Relaxed point defects in TaAl3Ru4 (P4/mmm)

Each is one defect in a periodic cell, named by the atoms that it adds and removes. Nearby atoms may have rearranged, and its site needn't be the most stable one. Unless it was free, the lattice is the bulk crystal's, which may come from another functional.

One Ta vacancy (Al24Ru32Ta7, net moment 1.7 μB), relaxed in r2SCAN:
63
Lattice="0 8.5699 -6.0511 8.5699 0 -6.0511 0 -8.5699 -6.0511" pbc="T T T"
Ru 6.45 -0.015 -16.619
Al 6.432 -2.15 -15.113
Al 6.427 2.139 -15.124
Ru 6.436 0.011 -13.661
Al 6.448 -6.443 -12.081
Ta 4.287 -4.283 -12.103
Al 2.143 -2.141 -12.098
Al 6.43 -2.135 -12.101
Ta 4.283 0.004 -12.108
Al 2.122 2.127 -12.081
Al 6.418 2.148 -12.094
Al 6.426 6.429 -12.098
Ru 0 0.088 -12.026
Ru 4.312 -6.425 -10.554
Ru 4.289 -2.137 -10.554
Ru 2.12 -0.015 -10.567
Ru 6.426 0.007 -10.554
Ru 4.258 2.145 -10.554
Ru 4.28 6.433 -10.554
Ru 2.145 -4.281 -10.549
Ru 6.441 -4.285 -10.542
Ru 0 -2.125 -10.548
Ru 2.129 4.285 -10.542
Ru 6.425 4.289 -10.549
Al 4.274 -8.562 -9.069
Al 2.155 -6.428 -9.081
Al 0 -4.282 -9.072
Al 4.275 -4.286 -9.067
Al 2.138 -2.15 -9.062
Al 6.442 -2.121 -9.059
Al 0 0.023 -9.098
Al 4.296 0.008 -9.069
Al 2.143 2.139 -9.073
Al 6.415 2.141 -9.081
Al 4.295 4.283 -9.067
Ru 4.28 -6.421 -7.589
Ru 2.131 -4.3 -7.578
Ru 6.439 -4.283 -7.604
Ru 0 -2.166 -7.571
Ru 4.286 -2.139 -7.597
Ru 2.134 0.011 -7.61
Ru 6.443 0.013 -7.576
Ru 4.29 2.149 -7.589
Ru 0 2.151 -7.604
Ru 2.13 4.287 -7.604
Ru 6.439 4.27 -7.578
Ru 4.284 6.43 -7.597
Ta 4.283 -4.283 -6.051
Ta 0 0.001 -6.053
Ta 4.287 0.004 -6.057
Ta 0 -4.313 -6.022
Al 2.14 -2.135 -6.05
Al 2.151 2.148 -6.043
Ta 0 4.307 -6.045
Ru 0 -2.143 -4.492
Ru 2.144 0.007 -4.503
Ru 0 2.156 -4.496
Al 0 -4.257 -3.007
Al 2.128 -2.121 -3.008
Al 0 0.004 -3.028
Ru 0 -2.054 -1.474
Ru 2.127 0.013 -1.525
Ru 0 2.116 -1.515

One Ru vacancy (Al24Ru31Ta8), relaxed in r2SCAN:
63
Lattice="0 8.5699 -6.0511 8.5699 0 -6.0511 0 -8.5699 -6.0511" pbc="T T T"
Ru 6.436 -0.003 -16.596
Al 6.434 -2.156 -15.114
Ru 6.437 0.008 -13.66
Al 6.422 -6.427 -12.09
Al 6.429 -2.139 -12.103
Ta 0 0.039 -12.069
Ta 4.287 0 -12.106
Al 2.148 2.142 -12.09
Al 6.417 2.142 -12.093
Al 6.429 6.424 -12.103
Ru 4.309 -6.427 -10.553
Ru 2.143 -4.285 -10.553
Ru 4.285 -2.142 -10.558
Ru 6.427 0 -10.553
Ru 4.261 2.142 -10.553
Ru 6.427 4.285 -10.553
Ru 4.285 6.427 -10.558
Ru 6.436 -4.282 -10.545
Ru 0 -2.135 -10.548
Ru 2.134 -0.003 -10.545
Ru 2.134 4.288 -10.545
Al 4.272 -8.564 -9.068
Al 2.159 -6.427 -9.084
Al 6.429 -6.427 -9.077
Al 4.272 -4.291 -9.068
Al 2.136 -2.156 -9.063
Al 6.434 -2.129 -9.063
Al 0 0.001 -9.071
Al 4.298 0.006 -9.068
Al 2.14 2.142 -9.077
Al 6.411 2.142 -9.084
Al 0 4.284 -9.071
Al 4.298 4.279 -9.068
Ru 4.282 -6.427 -7.592
Ru 2.131 -4.298 -7.581
Ru 6.437 -4.293 -7.609
Ru 0 -2.173 -7.569
Ru 4.285 -2.142 -7.601
Ru 2.133 0.008 -7.609
Ru 6.439 0.013 -7.581
Ru 0 2.142 -7.605
Ru 4.288 2.142 -7.592
Ru 2.133 4.277 -7.609
Ru 6.439 4.272 -7.581
Ru 4.285 6.427 -7.601
Ta 4.287 -4.285 -6.055
Al 2.141 -2.139 -6.052
Ta 0 -0.004 -6.051
Ta 4.283 0 -6.055
Ta 0 4.289 -6.051
Ta 4.283 4.285 -6.055
Al 2.141 6.424 -6.052
Ta 0 -4.324 -6.018
Al 2.153 2.142 -6.042
Ru 0 -2.15 -4.497
Ru 2.143 0 -4.502
Ru 0 2.142 -4.501
Al 2.136 -2.129 -3.012
Al 0 -0.003 -3.027
Al 0 4.288 -3.027
Ru 0 -2.112 -1.518
Ru 2.131 0.013 -1.53
Ru 0 2.142 -1.533

One Al vacancy (Al23Ru32Ta8, net moment 1.3 μB), relaxed in r2SCAN:
63
Lattice="0 8.5699 -6.0511 8.5699 0 -6.0511 0 -8.5699 -6.0511" pbc="T T T"
Ru 6.43 0.012 -16.599
Al 6.437 -2.15 -15.114
Ru 6.425 0.007 -13.651
Ru 6.454 -4.283 -13.62
Ta 4.288 -4.283 -12.102
Al 2.143 -2.129 -12.096
Al 6.43 -2.145 -12.102
Ta 4.318 -0.022 -12.102
Al 6.439 2.148 -12.106
Ta 8.567 4.287 -12.102
Ru 2.143 2.211 -12.045
Ru 4.29 -6.421 -10.55
Ru 6.446 -4.292 -10.551
Ru 0.002 -2.136 -10.551
Ru 4.284 -2.136 -10.551
Ru 2.143 0.017 -10.559
Ru 0.012 2.144 -10.572
Ru 4.273 2.144 -10.572
Ru 8.565 2.148 -10.55
Ru 6.409 4.278 -10.551
Ru 2.143 -4.269 -10.548
Ru 8.564 -2.146 -10.546
Ru 6.425 0.012 -10.548
Ru 4.291 6.424 -10.546
Al 4.268 -8.55 -9.066
Al 6.423 -6.414 -9.063
Al 4.294 -4.286 -9.081
Al 6.418 -2.15 -9.063
Al 2.143 -2.125 -9.081
Al 0.01 -0.002 -9.066
Al 4.275 -0.002 -9.066
Al 2.143 2.161 -9.087
Al 6.432 2.156 -9.063
Al 0.005 4.282 -9.073
Al 4.28 4.282 -9.073
Al 8.561 4.284 -9.081
Ru 0.01 -6.408 -7.579
Ru 4.275 -6.408 -7.579
Ru 2.143 -4.295 -7.596
Ru 6.401 -4.283 -7.568
Ru 0.019 -2.153 -7.586
Ru 4.267 -2.153 -7.586
Ru 2.143 -0.004 -7.592
Ru 6.43 0.007 -7.6
Ru 0.006 2.155 -7.611
Ru 4.279 2.155 -7.611
Ru 2.143 4.295 -7.599
Ru 4.266 6.432 -7.606
Ru 2.143 -8.505 -7.547
Al 6.425 -2.145 -6.051
Ta 0.004 0.008 -6.052
Ta 4.281 0.008 -6.052
Ta 8.537 -0.022 -6.051
Al 6.416 2.148 -6.055
Ta 0.036 -4.258 -6.017
Ta 4.249 -4.258 -6.017
Al 2.143 -2.129 -6.031
Al 2.143 2.135 -6.047
Ru 2.143 -0.021 -4.491
Al 2.143 -2.155 -3.047
Al 0.017 0.02 -3.015
Al 2.143 2.137 -3.049
Ru 0.019 -2.138 -1.555
